Relaxed surfaces of Cu3TaTe4 (P-43m)

Miller indices refer to the conventional cell with roughly a = 6.0 Å. A slab's termination, or an adsorbate's site, needn't be the most stable one. Unless it was free, the lattice is the bulk crystal's, which may come from another functional.

A (110) slab with CO added as an adsorbate (1 C, 6 Cu, 1 O, 2 Ta and 8 Te atoms), relaxed in r2SCAN+rVV10 with the first 10 atoms held:
18
Lattice="5.903 0 0 0 8.3481 0 0 0 23.4003" pbc="T T F"
Te 1.421 0.017 6.185
Cu 2.828 6.393 6.632
Te 4.467 2.13 8.312
Te 4.537 6.127 8.403
Cu 0.017 8.331 8.368
Ta 2.966 8.346 8.371
Cu 2.982 2.072 10.433
Te 1.439 4.156 10.361
Cu 2.982 6.246 10.467
Te 1.439 8.33 10.539
Te 4.506 1.962 12.504
Cu 0.01 4.167 12.517
Ta 2.971 4.156 12.533
Te 4.452 6.304 12.611
Cu 2.574 1.909 14.128
Te 1.441 4.088 14.676
C 2.09 0.371 14.957
O 1.719 7.775 15.462

A (110) slab (6 Cu, 2 Ta and 8 Te atoms), relaxed in r2SCAN+rVV10 with the first 10 atoms held:
16
Lattice="5.903 0 0 0 8.3481 0 0 0 23.4003" pbc="T T F"
Te 1.421 0.017 6.185
Cu 2.828 6.393 6.632
Te 4.467 2.13 8.312
Te 4.537 6.127 8.403
Cu 0.017 8.331 8.368
Ta 2.966 8.346 8.371
Cu 2.982 2.072 10.433
Te 1.439 4.156 10.361
Cu 2.982 6.246 10.467
Te 1.439 8.33 10.539
Te 4.538 1.951 12.495
Cu 0.017 4.155 12.531
Ta 2.966 4.168 12.53
Te 4.465 6.302 12.59
Cu 2.821 2.209 14.259
Te 1.421 4.184 14.716
